Relaxed structures: I41/amd Sn(110) on Fm-3m YP(100)

5 cells of Sn(110) on 4 of YP(100), with [1-10] along [011]; the film is strained by +0.7% and −2.9% in the plane and +1.1% along its normal. The learned potential PET-MAD placed the film on the substrate, for up to three pairs of terminations. DFT then relaxed up to 6 Å on each side of the interface, with the rest of the substrate held and the rest of the film rigid, and the same atoms of each slab alone.

The interface (P20Sn30Y20), relaxed in r2SCAN+rVV10:
70
Lattice="-8.018 0 0 -4.009 -8.018 0 0 0 38.4" pbc="T T F"
P -10.022 -6.01 6.939
P -6.013 -6.01 6.939
P -6.013 -2.001 6.939
P -2.004 -2.001 6.939
Y -8.019 -8.014 7.058
Y -4.01 -8.014 7.058
Y -8.019 -4.005 7.058
Y -4.01 -4.005 7.058
P -8.021 -8.016 9.812
P -4.012 -8.016 9.812
Y -10.023 -6.012 9.785
Y -6.014 -6.012 9.785
P -8.021 -4.007 9.812
P -4.012 -4.007 9.812
Y -6.014 -2.003 9.785
Y -2.005 -2.003 9.785
P -10.023 -6.013 12.63
P -6.013 -6.013 12.63
Y -8.018 -4.009 12.63
Y -4.009 -4.009 12.63
P -6.014 -2.005 12.63
P -2.005 -2.005 12.63
Y -4.009 0 12.63
Y 0 0 12.63
P -8.002 -8.015 15.469
Y -10.003 -6.02 15.462
Y -5.987 -6.007 15.454
P -7.996 -4.01 15.468
P -3.999 -4.011 15.456
Y -5.988 -2.008 15.457
Y -1.986 -2 15.457
P -8.003 -0.005 15.47
Y -12.014 -8.011 18.243
Y -8.029 -4.011 18.23
Y -3.943 -3.998 18.218
Y -3.987 -0.014 18.24
P -10.018 -6.026 18.331
P -2 -2 18.3
P -6.015 -5.991 18.353
P -6.022 -2.005 18.376
Sn -4.95 -5.669 20.895
Sn -4.868 -2.34 20.932
Sn -8.79 -7.148 21.229
Sn -8.819 -3.892 21.326
Sn -0.83 -0.742 21.269
Sn -6.939 -5.824 23.126
Sn -6.899 -2.595 23.128
Sn -10.979 -7.425 23.156
Sn -2.972 -4.307 23.217
Sn -3.006 -1.092 23.175
Sn -5.082 -7.025 25.301
Sn -9.08 -5.367 25.317
Sn -5.104 -3.775 25.284
Sn -9.081 -2.211 25.293
Sn -5.122 -0.522 25.273
Sn -7.136 -7.638 27.349
Sn -3.127 -6.034 27.349
Sn -7.136 -4.431 27.349
Sn -3.127 -2.827 27.349
Sn -7.136 -1.223 27.349
Sn -9.139 -6.848 29.487
Sn -5.13 -5.244 29.487
Sn -9.139 -3.641 29.487
Sn -5.13 -2.037 29.487
Sn -1.121 -0.433 29.487
Sn -11.145 -7.645 31.515
Sn -7.136 -6.041 31.515
Sn -3.127 -4.438 31.515
Sn -7.136 -2.834 31.515
Sn -3.127 -1.23 31.515

The strained slab of I41/amd Sn(110) alone (Sn30), relaxed in r2SCAN+rVV10:
30
Lattice="-8.018 0 0 -4.009 -8.018 0 0 0 24" pbc="T T F"
Sn -8.757 -7.219 6.801
Sn -4.749 -5.615 6.8
Sn -8.756 -4.012 6.801
Sn -4.748 -2.408 6.799
Sn -0.739 -0.805 6.801
Sn -10.978 -7.367 8.754
Sn -6.968 -5.763 8.755
Sn -2.96 -4.16 8.753
Sn -6.968 -2.556 8.754
Sn -2.96 -0.953 8.754
Sn -4.995 -7.077 10.99
Sn -9.005 -5.473 10.99
Sn -4.996 -3.87 10.989
Sn -9.005 -2.266 10.989
Sn -4.996 -0.662 10.99
Sn -7.158 -7.421 13.013
Sn -3.149 -5.818 13.013
Sn -7.158 -4.214 13.013
Sn -3.149 -2.611 13.013
Sn -7.158 -1.007 13.013
Sn -9.161 -6.632 15.151
Sn -5.152 -5.028 15.151
Sn -9.161 -3.424 15.151
Sn -5.152 -1.821 15.151
Sn -1.143 -0.217 15.151
Sn -11.167 -7.428 17.179
Sn -7.158 -5.825 17.179
Sn -3.149 -4.221 17.179
Sn -7.158 -2.618 17.179
Sn -3.149 -1.014 17.179
